Relaxed structures: Fm-3m Co(100) on P63mc AlN(10-10)

10 cells of Co(100) on 4 of AlN(10-10), with [011] along [0001]; the film is strained by +0.4% and +0.2% in the plane and −0.3% along its normal. The learned potential PET-MAD placed the film on the substrate, for up to three pairs of terminations. DFT then relaxed up to 6 Å on each side of the interface, with the rest of the substrate held and the rest of the film rigid, and the same atoms of each slab alone.

The strained slab of Fm-3m Co(100) alone (Co70), relaxed in r2SCAN+rVV10:
70
Lattice="0 4.9718 0 -12.4063 0 0 0 0 24" pbc="T T F"
Co -12.097 0.963 6.81
Co -9.615 0.963 6.81
Co -7.134 0.963 6.81
Co -4.653 0.963 6.81
Co -2.172 0.963 6.81
Co -12.097 3.449 6.81
Co -9.615 3.449 6.81
Co -7.134 3.449 6.81
Co -4.653 3.449 6.81
Co -2.172 3.449 6.81
Co -10.856 2.205 8.503
Co -8.375 2.205 8.503
Co -5.894 2.205 8.503
Co -3.412 2.205 8.503
Co -0.931 2.205 8.503
Co -10.856 4.691 8.503
Co -8.375 4.691 8.503
Co -5.894 4.691 8.503
Co -3.412 4.691 8.503
Co -0.931 4.691 8.503
Co -12.097 0.963 10.258
Co -9.615 0.963 10.258
Co -7.134 0.963 10.258
Co -4.653 0.963 10.258
Co -2.172 0.963 10.258
Co -12.097 3.449 10.258
Co -9.615 3.449 10.258
Co -7.134 3.449 10.258
Co -4.653 3.449 10.258
Co -2.172 3.449 10.258
Co -10.856 2.205 12
Co -8.375 2.205 12
Co -5.894 2.205 12
Co -3.412 2.205 12
Co -0.931 2.205 12
Co -10.856 4.691 12
Co -8.375 4.691 12
Co -5.894 4.691 12
Co -3.412 4.691 12
Co -0.931 4.691 12
Co -12.097 0.963 13.746
Co -9.615 0.963 13.746
Co -7.134 0.963 13.746
Co -4.653 0.963 13.746
Co -2.172 0.963 13.746
Co -12.097 3.449 13.746
Co -9.615 3.449 13.746
Co -7.134 3.449 13.746
Co -4.653 3.449 13.746
Co -2.172 3.449 13.746
Co -10.856 2.205 15.491
Co -8.375 2.205 15.491
Co -5.894 2.205 15.491
Co -3.412 2.205 15.491
Co -0.931 2.205 15.491
Co -10.856 4.691 15.491
Co -8.375 4.691 15.491
Co -5.894 4.691 15.491
Co -3.412 4.691 15.491
Co -0.931 4.691 15.491
Co -12.097 0.963 17.237
Co -9.615 0.963 17.237
Co -7.134 0.963 17.237
Co -4.653 0.963 17.237
Co -2.172 0.963 17.237
Co -12.097 3.449 17.237
Co -9.615 3.449 17.237
Co -7.134 3.449 17.237
Co -4.653 3.449 17.237
Co -2.172 3.449 17.237
